Relaxed crystal structures

Ba3TaSe5 (P63/mcm), relaxed in r2SCAN:
{"group": "P6_3/mcm", "cell": {"a": 9.367, "c": 6.816}, "sites": [["Ba", "6g", 0.603, 0, 0.25], ["Ta", "2b", 0, 0, 0], ["Se", "6g", 0.2186, 0, 0.25], ["Se", "4d", "1/3", "2/3", 0]]}

La3TaSb5 (P63/mcm), relaxed in r2SCAN:
{"group": "P6_3/mcm", "cell": {"a": 9.637, "c": 6.276}, "sites": [["La", "6g", 0.6178, 0, 0.25], ["Ta", "2b", 0, 0, 0], ["Sb", "6g", 0.2518, 0, 0.25], ["Sb", "4d", "1/3", "2/3", 0]]}

Ca3TaSb5 (P63/mcm), relaxed in r2SCAN:
{"group": "P6_3/mcm", "cell": {"a": 9.465, "c": 6.197}, "sites": [["Ca", "6g", 0.6123, 0, 0.25], ["Ta", "2b", 0, 0, 0], ["Sb", "6g", 0.2515, 0, 0.25], ["Sb", "4d", "1/3", "2/3", 0]]}

CaLa2TaSb5 (Cmcm), relaxed in r2SCAN:
{"group": "Cmcm", "cell": {"a": 16.636, "b": 9.567, "c": 6.279}, "sites": [["Ca", "4c", 0, 0.6121, 0.25], ["La", "8g", 0.3098, 0.6894, 0.25], ["Ta", "4a", 0, 0, 0], ["Sb", "4c", 0, 0.2493, 0.25], ["Sb", "8g", 0.1238, 0.8717, 0.25], ["Sb", "8e", 0.3343, 0, 0]]}

La3TaSb2As3 (P63/mcm), relaxed in r2SCAN:
{"group": "P6_3/mcm", "cell": {"a": 9.47, "c": 6.03}, "sites": [["La", "6g", 0.6359, 0, 0.25], ["Ta", "2b", 0, 0, 0], ["As", "6g", 0.2365, 0, 0.25], ["Sb", "4d", "1/3", "2/3", 0]]}

La3TaBi2As3 (P63/mcm), relaxed in r2SCAN:
{"group": "P6_3/mcm", "cell": {"a": 9.589, "c": 6.126}, "sites": [["La", "6g", 0.6422, 0, 0.25], ["Ta", "2b", 0, 0, 0], ["As", "6g", 0.2329, 0, 0.25], ["Bi", "4d", "1/3", "2/3", 0]]}

La3TaAs5 (P63/mcm), relaxed in r2SCAN:
{"group": "P6_3/mcm", "cell": {"a": 9.056, "c": 5.943}, "sites": [["La", "6g", 0.6176, 0, 0.25], ["Ta", "2b", 0, 0, 0], ["As", "6g", 0.2461, 0, 0.25], ["As", "4d", "1/3", "2/3", 0]]}

La3TaAs5 (P63/m), no spin, relaxed in r2SCAN:
{"group": "P6_3/m", "cell": {"a": 9.104, "c": 5.926}, "sites": [["La", "6h", 0.6307, 0.0198, 0.25], ["Ta", "2b", 0, 0, 0], ["As", "6h", 0.2407, -0.0103, 0.25], ["As", "4f", "1/3", "2/3", 0.0404]]}

SrLa2TaAs5 (P21/m), relaxed in r2SCAN:
{"group": "P2_1/m", "cell": {"a": 9.197, "b": 5.981, "c": 9.098, "beta": 119.6}, "sites": [["Sr", "2e", 0.0205, 0.25, 0.6231], ["La", "2e", 0.6174, 0.25, 0.986], ["La", "2e", 0.3624, 0.25, 0.388], ["Ta", "2a", 0, 0, 0], ["As", "2e", 0.9888, 0.25, 0.2354], ["As", "2e", 0.2455, 0.25, 0.0113], ["As", "2e", 0.7658, 0.25, 0.7561], ["As", "4f", 0.6527, 0.0447, 0.3278]]}

Ba3TaAs5 (P63/m), relaxed in r2SCAN:
{"group": "P6_3/m", "cell": {"a": 9.825, "c": 6.059}, "sites": [["Ba", "6h", 0.6303, 0.0207, 0.25], ["Ta", "2b", 0, 0, 0], ["As", "6h", 0.2155, -0.0086, 0.25], ["As", "4f", "1/3", "2/3", 0.0533]]}

Ba3TaSb2As3 (P63/mcm), relaxed in r2SCAN:
{"group": "P6_3/mcm", "cell": {"a": 10.465, "c": 5.983}, "sites": [["Ba", "6g", 0.3578, 0, 0.25], ["Ta", "2b", 0, 0, 0], ["Sb", "4d", "1/3", "2/3", 0], ["As", "6g", 0.7926, 0, 0.25]]}

Ba3TaBi2As3 (P63/mcm), relaxed in r2SCAN:
{"group": "P6_3/mcm", "cell": {"a": 10.655, "c": 6.059}, "sites": [["Ba", "6g", 0.6513, 0, 0.25], ["Ta", "2b", 0, 0, 0], ["As", "6g", 0.2037, 0, 0.25], ["Bi", "4d", "1/3", "2/3", 0]]}

Ba3TaAs3Te (P6322), no spin, relaxed in r2SCAN:
{"group": "P6_322", "cell": {"a": 10.115, "c": 6.053}, "sites": [["Ba", "6g", 0.6396, 0, 0], ["Ta", "2b", 0, 0, 0.25], ["As", "6g", 0.2169, 0, 0], ["Te", "2c", "1/3", "2/3", 0.25]]}

Ba2LaTaAs5 (P21/m), relaxed in r2SCAN:
{"group": "P2_1/m", "cell": {"a": 9.437, "b": 6.059, "c": 9.639, "beta": 120.15}, "sites": [["La", "2e", 0.0178, 0.25, 0.6435], ["Ba", "2e", 0.5964, 0.25, 0.9705], ["Ba", "2e", 0.3833, 0.25, 0.3906], ["Ta", "2a", 0, 0, 0], ["As", "2e", 0.9905, 0.25, 0.219], ["As", "2e", 0.2332, 0.25, 0.0058], ["As", "2e", 0.7776, 0.25, 0.766], ["As", "4f", 0.7021, 0.0473, 0.3495]]}
